Relaxed structures from a DFT study of one CH4 molecule in porous organosilicate glass (SiCOH) with two methyl groups to three Si (modelled as Si27C18O45H54)

They can include metastable forms, forms that only their symmetry keeps from distorting, and reference structures, such as a clean host or a free molecule. Many lattices were held, and may come from another functional. Learned potentials proposed many of the starting structures, and made any amorphous part.

A cell of the film with one added CH4 (19 C, 58 H, 45 O and 27 Si atoms), relaxed in r2SCAN+rVV10:
149
Lattice="12.8993 0.5674 -0.1927 0.5635 13.8189 0.6323 -0.2116 0.6282 13.1266" pbc="T T T"
H 8.216 2.776 0.036
Si 7.653 0.411 0.221
O 0.87 2.966 0.487
H 3.906 0.503 0.644
O 10.209 6.737 0.591
C 7.672 2.164 0.763
O 1.141 12.358 0.835
H 6.666 2.577 0.883
O 7.069 10.756 1.032
O 9.685 13.556 1.067
O 2.018 6.16 1.276
H 8.192 2.257 1.722
O 11.031 11.386 1.687
O 7.13 13.346 1.687
O 0.843 0.674 1.758
Si 0.546 2.249 1.891
H 4.361 11.876 1.852
O 12.453 6.702 1.984
O 11.896 3.104 2.102
Si 10.827 6.675 2.096
Si 6.782 11.836 2.209
Si 10.686 12.909 2.155
O 12.054 13.755 2.21
H 0.976 8.89 2.326
Si 0.77 12.998 2.283
Si 1.094 6.473 2.578
O 10.415 5.23 2.748
C 5.022 11.748 2.716
H 10.57 9.012 2.81
O 1.496 2.871 3.054
C 10.176 8.043 3.133
H 9.084 8.094 3.082
C 1.273 8.212 3.132
H 4.803 10.776 3.168
Si 11.222 3.958 3.316
H 2.305 8.438 3.417
O 7.778 11.478 3.45
H 2.45 11.646 3.455
H 4.79 12.525 3.451
H 0.827 10.975 3.639
C 1.402 11.906 3.615
O 10.008 12.902 3.62
H 7.296 2.886 3.694
O 1.556 5.448 3.76
H 0.633 8.412 3.998
H 5.683 2.272 4.099
O 10.204 3.02 4.138
Si 1.16 3.956 4.228
H 10.458 7.89 4.18
O 12.444 4.441 4.291
C 6.668 2.519 4.51
Si 8.736 12.309 4.47
H 12.618 1.223 4.631
H 1.311 12.383 4.595
H 11.909 13.862 4.877
O 7.863 13.556 5.044
H 2.432 0.593 5.114
H 6.534 3.342 5.22
Si 7.422 1.062 5.345
Si 10.417 1.989 5.396
H 9.909 10.376 5.415
O 1.965 3.599 5.565
C 12.273 14.557 5.638
O 8.996 1.284 5.68
C 9.362 11.234 5.819
H 3.946 1.139 5.859
C 2.888 0.931 6.051
H 8.542 10.859 6.439
H 10.042 11.8 6.464
H 12.556 13.991 6.531
Si 2.031 2.422 6.701
O 10.806 2.859 6.707
O 6.674 0.779 6.761
H 12.256 5.557 6.802
O 0.509 2.043 7.122
H 3.401 13.927 7.404
Si 12.085 3.261 7.62
C 12.232 5.087 7.79
H 8.052 3.389 7.921
O 2.785 3.064 7.985
H 0.695 7.805 8.201
Si 6.62 1.406 8.259
H 11.39 5.51 8.347
O 5.22 2.206 8.421
H 2.345 7.16 8.369
H 0.252 4.783 8.514
H 11.962 12.497 8.497
H 8.985 2.044 8.575
C 8.016 2.549 8.622
C 1.495 7.582 8.908
O 11.861 2.535 9.061
Si 3.853 2.692 9.146
H 10.334 12.424 9.204
H 1.791 8.499 9.419
C 11.356 12.781 9.363
H 11.336 13.876 9.412
H 7.892 2.953 9.633
H 4.503 5.013 9.57
H 1.134 6.858 9.641
O 7.207 13.962 9.919
O 3.255 1.455 10.023
C 4.155 4.178 10.188
H 9.533 5.925 10.248
Si 12.085 2.717 10.652
H 3.238 4.494 10.696
O 12.304 10.462 10.772
H 4.919 3.985 10.949
Si 12.062 12.079 10.901
H 8.489 7.166 10.954
O 0.015 3.545 11.067
H 3.635 7.36 11.145
H 7.397 9.204 11.138
H 9.825 3.515 11.199
C 9.161 6.338 11.191
O 0.113 0.958 11.417
H 9.956 1.755 11.371
C 10.476 2.705 11.543
O 11.342 8.124 11.541
O 0.591 12.194 11.465
Si 6.975 13.593 11.465
H 8.572 5.564 11.694
O 7.087 0.935 11.759
O 7.657 12.163 11.753
O 5.402 13.495 11.821
Si 12.325 9.341 11.945
H 5.849 9.604 11.889
Si 4.057 14.392 12.003
O 1.247 5.64 12.072
C 6.912 9.438 12.09
C 3.581 7.261 12.233
O 11.04 12.303 12.17
O 2.848 13.319 12.17
Si 10.546 6.893 12.26
Si 0.154 4.491 12.368
O 0.923 8.248 12.391
Si 1.255 13.32 12.409
O 11.607 5.687 12.52
H 4.231 6.434 12.533
H 10.615 2.814 12.625
H 3.972 8.18 12.68
C 3.604 1.687 12.833
H 4.476 2.346 12.755
Si 1.861 6.976 12.788
H 7.01 8.572 12.751
Si 7.665 10.938 12.825
H 2.713 2.32 12.895
O 9.218 10.651 13.21
O 11.774 10.055 13.314
Si 10.693 11.271 13.38

A cell of the film with one added CH4 (19 C, 58 H, 45 O and 27 Si atoms), relaxed in r2SCAN+rVV10:
149
Lattice="12.5733 0.129 0.0919 0.1428 13.7754 0.4231 0.101 0.4051 12.913" pbc="T T T"
Si 7.804 1.081 0.349
C 9.562 1.597 0.327
O 2.676 4.621 0.26
H 6.4 8.554 0.351
O 0.197 2.28 0.512
H 9.848 5.548 0.577
Si 1.899 5.953 0.733
O 0.463 8.837 0.748
O 6.876 2.289 0.937
O 0.321 5.598 0.954
H 9.938 1.779 1.338
Si 5.317 2.513 1.325
H 10.397 4.013 1.27
Si 11.502 8.728 1.327
O 2.828 10.644 1.321
O 6.16 11.467 1.367
C 10.188 5.061 1.498
O 2.228 1.136 1.676
O 7.754 13.563 1.725
Si 10.082 11.357 1.766
Si 0.745 1.723 1.919
H 5.485 4.878 1.987
O 4.809 1.145 2.067
Si 11.691 5.899 2.132
H 3.686 6.887 2.148
O 10.941 10.027 2.083
H 9.369 5.097 2.223
C 2.627 6.643 2.277
O 8.589 11.156 2.337
Si 7.281 12.145 2.339
O 11.419 7.492 2.354
C 5.13 3.954 2.454
H 2.097 7.563 2.547
O 10.8 12.611 2.461
Si 3.422 0.49 2.558
O 12.378 0.69 2.597
H 4.075 4.091 2.71
Si 2.996 11.181 2.836
O 3.639 12.674 2.782
O 0.809 2.928 2.998
H 8.053 2.823 3.072
H 2.536 5.944 3.114
H 5.032 9.899 3.33
H 5.69 3.801 3.38
O 1.511 11.256 3.504
O 12.165 5.325 3.586
Si 11.403 13.497 3.651
C 4.058 10.035 3.808
O 10.067 0.588 3.89
H 3.579 9.054 3.889
O 3.166 0.829 4.12
C 8.133 2.643 4.148
O 10.94 3.071 4.097
Si 12.375 3.812 4.109
C 6.745 12.339 4.085
H 5.837 12.934 4.184
H 7.359 1.918 4.421
Si 9.798 2.026 4.599
H 6.587 11.371 4.568
H 7.554 12.851 4.619
H 7.92 3.583 4.669
H 4.221 10.415 4.822
O 12.07 12.579 4.799
Si 0.89 11.646 4.96
Si 2.563 0.264 5.525
O 0.434 3.705 5.5
H 12.441 9.617 5.568
O 1.965 12.615 5.709
C 0.56 10.163 5.989
O 1.453 1.322 6.05
O 9.931 1.843 6.202
H 1.482 9.611 6.198
H 4.911 13.258 6.64
Si 0.856 2.678 6.704
H 4.365 0.991 7.043
H 10.236 4.833 7.038
H 12.685 10.575 7.04
H 9.12 12.983 7.145
C 4.099 13.81 7.126
H 3.022 3.679 7.266
O 12.092 2.419 7.632
Si 10.462 2.461 7.612
H 10.777 12.69 7.668
C 2.085 3.493 7.801
H 8.767 4.225 7.827
C 9.861 4.185 7.839
C 9.731 12.672 7.997
H 3.789 13.24 8.004
H 1.713 4.458 8.161
H 9.472 11.638 8.25
H 2.311 2.877 8.679
O 9.913 1.493 8.786
H 10.199 4.601 8.793
H 0.377 13.548 9.089
H 10.488 8.099 9.162
H 1.556 12.221 9.197
H 2.087 13.91 9.308
Si 9.462 13.77 9.447
C 1.293 13.21 9.586
H 5.039 1.526 9.722
O 7.876 13.88 9.791
H 12.515 3.735 9.903
H 4.542 4.163 9.928
H 4.736 13.585 10.052
H 3.376 5.478 10.167
C 10.271 7.889 10.213
C 5.062 0.572 10.258
H 7.697 5.388 10.297
H 10.593 6.865 10.427
H 9.187 7.94 10.356
H 7.884 3.661 10.713
C 4.132 4.862 10.664
O 10.243 13.203 10.757
H 11.144 3.154 10.851
C 12.129 3.625 10.92
O 10.715 10.608 10.934
C 8.077 4.684 11.04
H 4.943 5.522 10.988
O 0.187 8.782 11.1
Si 6.928 13.876 11.115
H 4.453 0.68 11.162
H 9.153 4.83 11.154
Si 11.132 9.075 11.309
H 12.015 4.621 11.362
Si 1.079 13.199 11.414
O 0.595 0.914 11.508
O 2.243 2.959 11.609
H 6.892 9.293 11.569
Si 10.868 12.049 11.671
O 7.401 1.158 11.757
O 6.995 12.382 11.764
Si 0.703 2.49 11.853
O 2.391 10.029 11.893
O 12.437 12.33 11.946
H 7.586 4.852 12
Si 3.412 3.974 12.104
O 2.418 12.661 12.168
Si 1.323 8.882 12.259
O 4.661 11.3 12.259
O 2.084 7.462 12.434
C 6.984 9.675 12.59
H 9.785 2.922 12.662
Si 3.102 11.278 12.651
Si 6.216 11.338 12.732
H 10.29 1.228 12.787
H 8.048 9.713 12.848
O 4.565 3.128 12.871
O 10.739 8.819 12.887
O 10.094 12.017 13.086

A cell of the film with one added CH4 (19 C, 58 H, 45 O and 27 Si atoms), relaxed in r2SCAN+rVV10:
149
Lattice="12.5733 0.129 0.0919 0.1428 13.7754 0.4231 0.101 0.4051 12.913" pbc="T T T"
C 9.444 1.663 0.141
Si 7.722 1.086 0.349
H 10.073 5.317 0.414
H 6.249 8.621 0.355
O 10.297 11.747 0.441
O 0.335 2.299 0.454
Si 2.045 6.047 0.53
O 0.354 8.826 0.71
O 0.529 5.537 0.842
H 10.76 3.798 1.005
H 7.395 6.206 0.985
H 9.933 1.803 1.109
O 6.83 2.248 1.077
C 10.449 4.8 1.304
Si 11.426 8.56 1.3
O 6.082 11.556 1.334
Si 5.242 2.449 1.359
O 2.702 10.704 1.376
O 2.075 0.787 1.701
O 7.843 13.527 1.692
Si 0.628 1.488 1.812
H 3.836 7.098 1.859
Si 10.061 11.195 1.937
O 4.693 1.031 1.954
H 9.625 4.711 2.019
Si 11.874 5.714 2
C 2.808 6.768 2.042
O 12.049 0.506 2.119
O 10.764 9.757 2.133
H 5.292 4.763 2.216
O 8.482 11.04 2.218
O 11.478 7.274 2.264
H 2.224 7.643 2.347
Si 7.266 12.136 2.29
Si 3.369 0.364 2.577
C 4.943 3.792 2.579
H 3.869 3.872 2.78
H 2.817 6.06 2.875
Si 2.965 11.102 2.924
O 10.699 12.188 3.022
O 3.706 12.546 2.974
O 0.637 2.507 3.065
H 7.928 2.777 3.24
H 4.955 9.699 3.243
O 12.37 5.119 3.436
H 5.446 3.574 3.525
O 1.519 11.233 3.672
Si 11.374 13.476 3.683
H 3.5 8.884 3.844
C 4.009 9.849 3.772
O 10.064 0.629 3.876
C 6.775 12.373 4.043
O 3.165 0.869 4.101
Si 12.365 3.646 4.096
H 6.063 13.194 4.146
O 10.831 3.143 4.201
C 8.055 2.575 4.308
H 6.34 11.473 4.484
H 7.322 1.811 4.59
H 7.679 12.631 4.609
Si 9.758 2.01 4.675
H 4.237 10.184 4.79
H 7.823 3.491 4.862
O 12.368 13.029 4.876
Si 0.973 11.815 5.096
O 0.474 3.577 5.462
Si 2.74 0.3 5.57
H 12.104 10.057 5.766
O 2.188 12.611 5.836
O 1.658 1.32 6.206
C 0.358 10.454 6.162
O 9.958 1.737 6.262
H 1.151 9.727 6.36
H 5.141 13.307 6.495
Si 0.914 2.653 6.738
H 4.706 1.111 6.812
C 4.395 13.913 7.023
H 10.268 4.738 7.067
H 12.577 10.963 7.217
H 2.961 3.869 7.304
H 9.189 12.907 7.322
O 12.148 2.333 7.639
Si 10.518 2.368 7.656
C 2.032 3.622 7.828
H 8.817 4.123 7.88
C 9.911 4.093 7.878
H 10.728 12.434 8.042
H 4.183 13.422 7.974
H 1.57 4.563 8.143
C 9.66 12.564 8.248
H 9.241 11.588 8.513
H 2.292 3.059 8.731
H 10.26 4.518 8.824
O 9.993 1.417 8.858
H 0.681 13.51 8.926
H 10.409 8.367 9.075
H 1.877 12.237 9.252
H 2.343 13.949 9.313
H 4.864 1.414 9.532
C 1.543 13.239 9.545
Si 9.392 13.78 9.603
H 4.781 3.827 9.835
O 7.801 14.033 9.837
H 12.483 3.856 9.881
H 3.742 5.262 9.864
C 10.149 8.08 10.098
H 4.61 13.467 10.103
C 4.917 0.545 10.194
H 10.418 7.028 10.234
H 9.065 8.174 10.213
C 4.415 4.642 10.465
H 5.274 5.255 10.755
C 12.217 3.837 10.941
H 11.183 3.49 11.022
O 10.006 13.258 11.019
H 4.31 0.752 11.082
O 12.649 9.024 11.139
O 10.574 10.69 11.147
Si 6.787 13.932 11.111
O 0.587 1.057 11.318
H 12.277 4.857 11.338
Si 11.021 9.133 11.314
Si 1.111 13.316 11.33
O 2.325 3.031 11.518
H 6.701 9.322 11.56
O 6.882 12.415 11.713
O 12.425 12.466 11.732
O 7.136 1.202 11.823
Si 0.777 2.599 11.773
Si 10.851 12.147 11.809
O 2.235 10.194 11.903
Si 3.559 3.994 11.957
H 7.647 6.598 12.128
Si 1.221 8.982 12.199
O 2.048 7.592 12.271
O 4.535 11.377 12.296
O 2.337 12.804 12.276
H 10.131 1.343 12.482
H 9.559 3.022 12.52
C 6.834 9.719 12.572
Si 2.983 11.388 12.711
Si 6.105 11.399 12.713
H 7.904 9.728 12.803
O 4.589 3.137 12.865
O 3.004 5.218 12.871
H 6.053 6.35 12.882
O 10.671 8.661 12.852
H 7.302 5.079 13.006
C 7.124 6.156 12.978

A cell of the film with one added CH4 (19 C, 58 H, 45 O and 27 Si atoms), relaxed in r2SCAN+rVV10:
149
Lattice="12.5733 0.129 0.0919 0.1428 13.7754 0.4231 0.101 0.4051 12.913" pbc="T T T"
Si 7.775 1.077 0.336
C 9.537 1.574 0.315
O 2.67 4.619 0.27
O 0.179 2.267 0.515
H 9.854 5.493 0.588
Si 1.902 5.952 0.75
O 0.444 8.827 0.761
O 6.869 2.288 0.95
O 0.322 5.604 0.967
H 9.918 1.751 1.325
Si 5.312 2.526 1.342
H 10.469 3.975 1.262
Si 11.483 8.716 1.341
O 2.823 10.654 1.302
O 6.154 11.414 1.336
C 10.212 5.01 1.504
O 2.219 1.127 1.67
O 7.708 13.542 1.687
H 8.011 7.196 1.798
Si 10.077 11.351 1.763
Si 0.738 1.714 1.921
H 5.501 4.897 1.969
O 4.797 1.17 2.101
Si 11.69 5.887 2.145
O 10.927 10.018 2.099
H 9.394 5.003 2.228
H 3.685 6.887 2.173
C 2.627 6.633 2.3
O 8.581 11.154 2.324
Si 7.256 12.121 2.309
O 11.398 7.477 2.366
C 5.144 3.982 2.452
O 10.788 12.61 2.456
Si 3.412 0.489 2.559
O 12.374 0.682 2.608
H 2.089 7.546 2.577
H 4.092 4.129 2.716
C 7.674 7.622 2.744
H 6.582 7.612 2.781
H 8.033 8.65 2.823
Si 2.995 11.19 2.816
O 3.654 12.676 2.76
O 0.808 2.922 2.995
H 8.062 2.832 3.075
H 2.54 5.926 3.131
H 5.012 9.88 3.308
H 5.712 3.839 3.374
O 1.508 11.286 3.479
O 12.17 5.32 3.599
H 8.071 7.032 3.572
Si 11.393 13.49 3.651
C 4.043 10.033 3.79
O 10.061 0.584 3.892
H 3.549 9.06 3.878
O 3.128 0.803 4.12
O 10.948 3.063 4.112
Si 12.383 3.804 4.116
C 6.722 12.31 4.056
C 8.139 2.65 4.151
H 5.8 12.883 4.163
H 7.358 1.93 4.421
H 6.592 11.338 4.541
Si 9.799 2.022 4.605
H 7.524 12.841 4.583
H 7.93 3.591 4.672
H 4.217 10.415 4.801
O 12.053 12.559 4.794
Si 0.879 11.63 4.942
Si 2.541 0.237 5.531
O 0.453 3.693 5.501
H 12.457 9.573 5.475
O 1.938 12.589 5.724
C 0.557 10.115 5.926
O 1.44 1.298 6.066
H 1.485 9.573 6.132
O 9.927 1.836 6.208
H 4.899 13.233 6.616
Si 0.859 2.666 6.71
H 4.357 0.955 7.04
H 12.664 10.49 6.977
H 10.199 4.827 7.076
H 9.056 12.988 7.133
C 4.089 13.777 7.116
H 3.027 3.663 7.273
Si 10.458 2.448 7.62
O 12.088 2.428 7.635
H 10.711 12.66 7.641
C 2.091 3.472 7.809
H 8.742 4.187 7.86
C 9.836 4.163 7.869
C 9.669 12.661 7.978
H 3.791 13.196 7.991
H 1.72 4.434 8.176
H 9.391 11.632 8.23
H 2.319 2.85 8.682
O 9.928 1.464 8.789
H 10.175 4.569 8.826
H 0.377 13.588 9.066
H 10.507 8.02 9.19
H 1.542 12.247 9.166
H 2.09 13.929 9.3
Si 9.431 13.758 9.436
C 1.286 13.235 9.565
H 5.003 1.535 9.678
O 7.849 13.909 9.776
H 12.504 3.716 9.899
H 4.532 4.142 9.943
H 4.704 13.592 10.044
C 5.029 0.592 10.234
H 3.364 5.456 10.17
C 10.249 7.853 10.24
H 9.164 7.948 10.344
H 10.529 6.827 10.498
C 4.121 4.847 10.672
O 10.194 13.163 10.744
H 11.132 3.203 10.885
C 12.134 3.64 10.925
O 10.704 10.577 10.934
H 4.93 5.513 10.99
H 4.421 0.716 11.137
Si 6.896 13.906 11.097
O 12.74 8.876 11.211
H 12.064 4.649 11.348
Si 11.113 9.047 11.325
H 6.918 9.376 11.419
Si 1.061 13.205 11.39
O 0.573 0.914 11.499
O 2.235 2.949 11.626
O 7.362 1.192 11.74
Si 10.851 12.027 11.655
O 6.965 12.414 11.749
Si 0.691 2.487 11.857
O 2.359 10.029 11.888
O 12.42 12.329 11.905
Si 3.403 3.967 12.118
O 2.397 12.662 12.146
O 4.638 11.301 12.224
Si 1.308 8.873 12.272
O 2.091 7.467 12.457
C 6.968 9.681 12.469
Si 3.083 11.281 12.629
H 9.765 2.901 12.653
Si 6.198 11.335 12.685
H 10.259 1.203 12.769
H 8.019 9.693 12.775
O 4.554 3.123 12.889
O 10.717 8.807 12.904
H 6.452 8.924 13.068
O 10.099 11.997 13.082

A cell of the film with one added CH4 (19 C, 58 H, 45 O and 27 Si atoms), relaxed in r2SCAN+rVV10:
149
Lattice="12.5733 0.129 0.0919 0.1428 13.7754 0.4231 0.101 0.4051 12.913" pbc="T T T"
C 9.556 1.644 0.172
Si 7.799 1.148 0.3
O 2.657 4.588 0.276
H 6.344 8.657 0.355
O 0.243 2.119 0.486
H 9.845 5.495 0.546
Si 1.904 5.913 0.8
O 0.459 8.818 0.838
O 0.306 5.595 0.931
O 6.911 2.352 0.956
H 10.007 1.777 1.16
H 10.4 3.966 1.248
Si 5.348 2.543 1.354
Si 11.483 8.683 1.351
O 2.765 10.887 1.406
O 6.147 11.593 1.373
C 10.182 5.013 1.47
O 2.284 1.042 1.731
Si 10.052 11.316 1.687
O 7.819 13.623 1.678
Si 0.787 1.615 1.911
H 5.455 4.911 2.016
O 4.871 1.165 2.099
Si 11.674 5.857 2.117
O 10.872 9.978 2.073
H 9.359 5.043 2.191
H 3.63 6.761 2.339
O 8.57 11.192 2.301
Si 7.305 12.235 2.325
O 10.819 12.6 2.277
C 2.572 6.491 2.416
O 11.384 7.442 2.373
C 5.146 3.975 2.489
O 12.426 0.586 2.61
Si 3.503 0.529 2.666
H 2.015 7.378 2.739
H 4.095 4.074 2.778
O 0.816 2.857 2.949
Si 3.066 11.23 2.956
O 3.757 12.7 3.062
H 8.023 2.8 3.154
H 2.467 5.73 3.195
H 5.099 9.863 3.165
H 5.737 3.839 3.398
Si 11.375 13.411 3.543
O 12.164 5.252 3.552
H 3.655 8.979 3.696
C 4.155 9.953 3.708
O 1.644 11.263 3.743
O 10.04 0.524 3.753
O 10.937 2.995 4.021
Si 12.373 3.732 4.058
C 6.833 12.462 4.085
O 3.261 1.018 4.193
C 8.139 2.558 4.215
H 6.079 13.237 4.225
H 7.381 1.808 4.467
Si 9.826 1.927 4.547
H 6.476 11.533 4.537
H 7.741 12.766 4.619
O 11.936 12.403 4.674
H 7.933 3.46 4.801
H 4.382 10.195 4.752
Si 0.85 11.805 5.053
O 0.427 3.611 5.446
Si 2.637 0.407 5.575
O 1.618 13.111 5.639
H 5.199 2.692 5.8
H 0.184 9.62 5.926
O 10.078 1.675 6.127
C 0.697 10.497 6.333
H 4.633 12.638 6.309
O 1.967 1.633 6.391
H 1.681 10.178 6.691
Si 0.935 2.818 6.781
C 5.499 2.979 6.81
H 5.817 4.024 6.814
H 4.723 0.293 6.894
H 10.313 4.687 6.948
C 4.118 13.358 6.956
H 6.324 2.344 7.144
H 8.84 12.989 7.098
H 12.699 10.984 7.287
H 2.67 4.428 7.371
Si 10.572 2.315 7.542
H 4.649 2.855 7.482
H 10.489 12.521 7.508
O 12.202 2.297 7.597
H 8.841 4.049 7.703
C 9.935 4.033 7.742
H 3.721 12.81 7.815
C 1.795 4.012 7.88
C 9.471 12.604 7.905
H 1.144 4.848 8.157
H 9.122 11.599 8.164
O 10.005 1.35 8.71
H 10.241 4.46 8.702
H 2.14 3.527 8.8
H 0.395 13.368 8.954
H 10.727 7.915 9.174
H 1.552 12.041 9.215
H 2.101 13.732 9.193
Si 9.392 13.704 9.377
C 1.291 13.064 9.505
H 4.988 1.585 9.643
O 7.842 13.983 9.777
H 4.723 13.639 9.934
H 12.538 3.907 9.978
H 4.564 4.154 9.959
C 5.008 0.625 10.17
H 3.394 5.466 10.189
C 10.433 7.754 10.216
H 9.343 7.824 10.276
H 10.728 6.738 10.498
C 4.147 4.852 10.692
O 10.142 13.039 10.653
H 11.168 3.312 10.919
O 10.801 10.496 10.882
H 4.36 0.709 11.05
C 12.173 3.736 10.993
H 4.955 5.513 11.023
Si 6.867 13.96 11.082
O 0.287 8.725 11.178
O 0.554 0.953 11.289
Si 11.226 8.983 11.315
Si 1.029 13.198 11.32
H 12.113 4.7 11.512
O 2.279 2.919 11.613
H 6.832 9.403 11.574
Si 10.84 11.956 11.595
O 7.291 1.249 11.742
O 6.939 12.469 11.739
Si 0.724 2.473 11.812
O 12.374 12.367 11.896
O 2.399 10.072 12.04
Si 3.424 3.955 12.125
O 2.346 12.716 12.145
O 4.612 11.418 12.325
Si 1.375 8.881 12.376
H 9.755 2.989 12.536
H 10.236 1.282 12.559
O 2.184 7.492 12.581
C 6.933 9.777 12.598
Si 3.057 11.389 12.725
Si 6.18 11.447 12.745
H 7.998 9.804 12.848
O 4.578 3.129 12.908
O 10.778 8.752 12.881
O 10.043 11.879 12.996

A cell of the film with one added CH4 (19 C, 58 H, 45 O and 27 Si atoms), relaxed in r2SCAN+rVV10:
149
Lattice="12.5733 0.129 0.0919 0.1428 13.7754 0.4231 0.101 0.4051 12.913" pbc="T T T"
Si 7.803 1.099 0.323
C 9.557 1.624 0.317
O 2.611 4.566 0.319
O 0.176 2.263 0.534
H 9.797 5.603 0.661
Si 1.868 5.919 0.788
O 0.497 8.834 0.785
O 6.874 2.302 0.918
O 0.277 5.61 0.989
H 9.928 1.796 1.332
Si 5.319 2.523 1.325
O 2.876 10.615 1.322
H 10.319 4.065 1.373
Si 11.536 8.751 1.371
O 6.194 11.436 1.356
C 10.138 5.122 1.584
O 2.246 1.166 1.679
Si 10.122 11.388 1.745
O 7.746 13.57 1.684
Si 0.761 1.74 1.94
H 5.481 4.888 1.98
O 4.823 1.155 2.077
O 10.991 10.073 2.1
Si 11.669 5.932 2.188
H 3.653 6.832 2.222
H 9.332 5.191 2.322
C 2.595 6.584 2.346
O 8.632 11.19 2.324
Si 7.304 12.15 2.316
O 11.438 7.531 2.419
O 10.835 12.668 2.402
C 5.14 3.963 2.454
Si 3.433 0.495 2.552
H 2.063 7.498 2.633
O 12.428 0.703 2.663
H 4.088 4.092 2.726
O 3.646 12.682 2.743
Si 3.016 11.185 2.826
O 0.828 2.965 2.996
H 8.08 2.833 3.062
H 2.504 5.869 3.169
H 5.715 3.815 3.372
H 5.05 9.918 3.364
O 1.522 11.264 3.473
O 12.16 5.344 3.63
Si 11.421 13.501 3.642
C 4.073 10.066 3.833
O 10.081 0.585 3.881
H 3.592 9.087 3.936
O 3.17 0.804 4.117
C 8.155 2.646 4.138
O 10.964 3.065 4.1
Si 12.39 3.823 4.124
C 6.766 12.348 4.061
H 5.836 12.908 4.158
H 7.377 1.921 4.403
Si 9.817 2.023 4.594
H 6.649 11.38 4.556
H 7.557 12.896 4.587
H 7.941 3.583 4.664
H 4.232 10.47 4.839
O 12.049 12.529 4.769
Si 0.885 11.623 4.93
Si 2.56 0.238 5.519
O 0.454 3.702 5.511
H 12.488 9.563 5.502
O 1.935 12.606 5.696
C 0.58 10.123 5.94
O 1.473 1.315 6.052
O 9.947 1.836 6.196
H 1.514 9.595 6.158
H 4.899 13.196 6.619
Si 0.876 2.669 6.709
H 4.374 0.923 7.041
H 12.683 10.511 6.987
H 10.248 4.825 7.091
H 9.073 12.981 7.108
C 4.095 13.751 7.114
H 3.033 3.688 7.276
Si 10.479 2.438 7.611
O 12.109 2.408 7.631
H 10.735 12.662 7.598
C 2.101 3.481 7.812
H 8.766 4.181 7.821
C 9.86 4.152 7.864
C 9.696 12.653 7.945
H 3.781 13.175 7.986
H 1.717 4.435 8.188
H 9.428 11.619 8.19
H 6.204 6.011 8.437
H 7.855 6.681 8.527
H 2.339 2.856 8.68
O 9.943 1.449 8.773
H 10.166 4.548 8.837
C 6.995 6.35 9.108
H 0.442 13.636 9.098
H 1.601 12.29 9.168
H 10.521 7.945 9.253
Si 9.464 13.735 9.414
H 2.155 13.964 9.364
C 1.344 13.265 9.596
H 5.043 1.525 9.695
H 6.62 7.178 9.712
H 7.293 5.529 9.763
O 7.885 13.872 9.772
H 12.516 3.646 9.903
H 4.497 4.217 9.973
H 4.752 13.581 10.034
C 5.071 0.574 10.236
H 3.264 5.469 10.211
C 10.283 7.8 10.31
H 9.199 7.889 10.43
H 10.573 6.782 10.587
C 4.047 4.89 10.709
O 10.252 13.135 10.704
H 11.135 3.087 10.85
C 12.12 3.556 10.918
O 10.721 10.543 10.934
H 4.821 5.591 11.039
H 4.46 0.683 11.139
O 0.204 8.738 11.147
Si 6.939 13.89 11.098
H 12.005 4.562 11.339
Si 11.149 9.027 11.356
Si 1.098 13.173 11.416
H 6.981 9.35 11.488
O 0.586 0.859 11.573
O 2.226 2.917 11.635
Si 10.886 12.001 11.635
O 7.412 1.188 11.724
O 7.008 12.404 11.764
Si 0.687 2.444 11.88
O 2.424 9.983 11.907
O 12.46 12.275 11.884
Si 3.369 3.957 12.139
O 4.688 11.282 12.244
O 2.431 12.617 12.167
Si 1.348 8.851 12.298
O 2.1 7.428 12.494
C 7.032 9.683 12.53
Si 3.132 11.244 12.649
H 9.78 2.957 12.665
Si 6.245 11.334 12.713
H 10.293 1.263 12.772
H 8.086 9.719 12.826
O 4.552 3.131 12.88
O 10.763 8.822 12.943
O 10.128 12.005 13.06
H 6.532 8.933 13.151
